Relaxed structures: Sc4AlN3

The amount of Ga in Sc4AlN3 was varied, by putting it in place of one Al atom in cells of 48 and 32 atoms. In each cell the atoms and the lattice relaxed.

Ga substituting for Al in Sc4AlN3 (P63/mmc), 16.7% Ga, relaxed in r2SCAN:
{"group": "P-62m", "cell": {"a": 5.534, "c": 24.823}, "sites": [["Al", "2c", "1/3", "2/3", 0], ["Al", "3g", 0, 0.3333, 0.5], ["Ga", "1a", 0, 0, 0], ["N", "2e", 0, 0, 0.3559], ["N", "4h", "1/3", "2/3", 0.3559], ["N", "6i", 0, 0.3333, 0.1427], ["N", "6i", 0, 0.6666, 0.2493], ["Sc", "2e", 0, 0, 0.1984], ["Sc", "4h", "1/3", "2/3", 0.1984], ["Sc", "6i", 0, 0.3333, 0.3002], ["Sc", "6i", 0, 0.6667, 0.4022], ["Sc", "6i", 0, 0.6673, 0.0964]]}

Ga substituting for Al in Sc4AlN3 (P63/mmc), 16.7% Ga, relaxed in PBEsol:
{"group": "P-62m", "cell": {"a": 5.494, "c": 24.674}, "sites": [["Al", "2c", "1/3", "2/3", 0], ["Al", "3g", 0, 0.3333, 0.5], ["Ga", "1a", 0, 0, 0], ["N", "2e", 0, 0, 0.3559], ["N", "4h", "1/3", "2/3", 0.3559], ["N", "6i", 0, 0.3333, 0.1428], ["N", "6i", 0, 0.6666, 0.2493], ["Sc", "2e", 0, 0, 0.1986], ["Sc", "4h", "1/3", "2/3", 0.1986], ["Sc", "6i", 0, 0.3333, 0.3001], ["Sc", "6i", 0, 0.6667, 0.4019], ["Sc", "6i", 0, 0.6674, 0.0968]]}

Ga substituting for Al in Sc4AlN3 (P63/mmc), 16.7% Ga, relaxed in HSE06:
{"group": "P-62m", "cell": {"a": 5.526, "c": 24.765}, "sites": [["Al", "2c", "1/3", "2/3", 0], ["Al", "3g", 0, 0.3334, 0.5], ["Ga", "1a", 0, 0, 0], ["N", "2e", 0, 0, 0.356], ["N", "4h", "1/3", "2/3", 0.356], ["N", "6i", 0, 0.3332, 0.1428], ["N", "6i", 0, 0.6666, 0.2494], ["Sc", "2e", 0, 0, 0.1986], ["Sc", "4h", "1/3", "2/3", 0.1986], ["Sc", "6i", 0, 0.3333, 0.3002], ["Sc", "6i", 0, 0.6667, 0.4022], ["Sc", "6i", 0, 0.667, 0.0966]]}

Ga substituting for Al in Sc4AlN3 (P63/mmc), 25% Ga, relaxed in r2SCAN:
{"group": "P-6m2", "cell": {"a": 3.196, "c": 49.534}, "sites": [["Al", "1b", 0, 0, 0.5], ["Al", "2h", "1/3", "2/3", 0.2488], ["Ga", "1a", 0, 0, 0], ["N", "2g", 0, 0, 0.1766], ["N", "2g", 0, 0, 0.321], ["N", "2h", "1/3", "2/3", 0.0699], ["N", "2h", "1/3", "2/3", 0.4278], ["N", "2i", "2/3", "1/3", 0.1233], ["N", "2i", "2/3", "1/3", 0.3744], ["Sc", "2g", 0, 0, 0.0977], ["Sc", "2g", 0, 0, 0.3999], ["Sc", "2h", "1/3", "2/3", 0.1488], ["Sc", "2h", "1/3", "2/3", 0.3489], ["Sc", "2i", "2/3", "1/3", 0.0465], ["Sc", "2i", "2/3", "1/3", 0.1999], ["Sc", "2i", "2/3", "1/3", 0.2978], ["Sc", "2i", "2/3", "1/3", 0.451]]}

Ga substituting for Al in Sc4AlN3 (P63/mmc), 25% Ga, relaxed in PBEsol:
{"group": "P-6m2", "cell": {"a": 3.172, "c": 49.314}, "sites": [["Al", "1b", 0, 0, 0.5], ["Al", "2h", "1/3", "2/3", 0.249], ["Ga", "1a", 0, 0, 0], ["N", "2g", 0, 0, 0.1768], ["N", "2g", 0, 0, 0.3211], ["N", "2h", "1/3", "2/3", 0.0701], ["N", "2h", "1/3", "2/3", 0.4278], ["N", "2i", "2/3", "1/3", 0.1234], ["N", "2i", "2/3", "1/3", 0.3745], ["Sc", "2g", 0, 0, 0.098], ["Sc", "2g", 0, 0, 0.3998], ["Sc", "2h", "1/3", "2/3", 0.1488], ["Sc", "2h", "1/3", "2/3", 0.3491], ["Sc", "2i", "2/3", "1/3", 0.0471], ["Sc", "2i", "2/3", "1/3", 0.1997], ["Sc", "2i", "2/3", "1/3", 0.2982], ["Sc", "2i", "2/3", "1/3", 0.4507]]}

Ga substituting for Al in Sc4AlN3 (P63/mmc), 25% Ga, relaxed in HSE06:
{"group": "P-6m2", "cell": {"a": 3.191, "c": 49.496}, "sites": [["Al", "1b", 0, 0, 0.5], ["Al", "2h", "1/3", "2/3", 0.249], ["Ga", "1a", 0, 0, 0], ["N", "2g", 0, 0, 0.1769], ["N", "2g", 0, 0, 0.3212], ["N", "2h", "1/3", "2/3", 0.0702], ["N", "2h", "1/3", "2/3", 0.4279], ["N", "2i", "2/3", "1/3", 0.1235], ["N", "2i", "2/3", "1/3", 0.3745], ["Sc", "2g", 0, 0, 0.0981], ["Sc", "2g", 0, 0, 0.3999], ["Sc", "2h", "1/3", "2/3", 0.149], ["Sc", "2h", "1/3", "2/3", 0.3491], ["Sc", "2i", "2/3", "1/3", 0.0471], ["Sc", "2i", "2/3", "1/3", 0.2], ["Sc", "2i", "2/3", "1/3", 0.2981], ["Sc", "2i", "2/3", "1/3", 0.4509]]}
